Trigonal Mo3TiC2Sn2 from first principles

This crystal was modelled from Nb3TiC2Sn2 (P3m1; itself a constructed crystal) by replacing Nb by Mo.

How was it computed?
Structure relaxed by r2SCAN in our DFT code. Relaxed separately: PBEsol (our DFT code).

Computing times, on virtual CPUs of a shared AMD EPYC server
Method | k-points | One run
r2SCAN (our DFT code) | 13×13×3 | 74 s on 1 CPU
PBEsol (our DFT code) | 13×13×3 | 45 s on 1 CPU
SCAN (VASP) | 13×13×3 | not given
TM (VASP) | 13×13×3 | not given
HSE06 (our DFT code) | 11×11×3 | 54 s on 6 CPUs
One run is the wall time to compute the 8-atom cell from scratch, at fixed geometry with those k-points, plus any analysis of its bands, orbitals and charges, which differs between methods.

The formation energy's elemental references include diamond-cubic C. The resistivity is only the part that phonons cause in a perfect, ordered crystal, by the Boltzmann equation with harmonic phonons and no thermal expansion. In tests, half of 74 compounds measured 1.1 to 2 times r2SCAN's value, or 1.2 to 2.1 times PBEsol's, in part from their defects. A quarter measured more, carbides often several times as much, and a few about a third less than was computed. The mean over directions is the inverse of the mean conductivity, and is near a polycrystal's value.

Where are the atoms?
data_Mo3TiC2Sn2
_symmetry_space_group_name_H-M 'P3m1'
_symmetry_Int_Tables_number 156
_cell_length_a 3.19
_cell_length_b 3.19
_cell_length_c 13.4
_cell_angle_alpha 90
_cell_angle_beta 90
_cell_angle_gamma 120
loop_
_atom_site_label
_atom_site_fract_x
_atom_site_fract_y
_atom_site_fract_z
C1 0.6667 0.3333 0.4191
C2 0.6667 0.3333 0.9187
Ti1 0 0 0.998
Mo1 0 0 0.3372
Mo2 0.3333 0.6667 0.4986
Mo3 0.3333 0.6667 0.8379
Sn1 0 0 0.6679
Sn2 0.3333 0.6667 0.1722

What does the calculation predict?
Property | r2SCAN | PBEsol
Formation energy (eV/atom) | −0.230 | −0.288
Volume per atom (Å³) | 14.76 | 14.45
Resistivity from phonons at 300 K (mean over directions), in μΩ cm | 38.3 | 30.9
Bulk modulus (GPa) | n/a | 183

It has no band gap in r2SCAN, and the states at the Fermi level are mainly Mo d. It has none in HSE06 either.

What is known of its stability?
At 0 K, r2SCAN finds no imaginary vibration in a supercell of 400 atoms.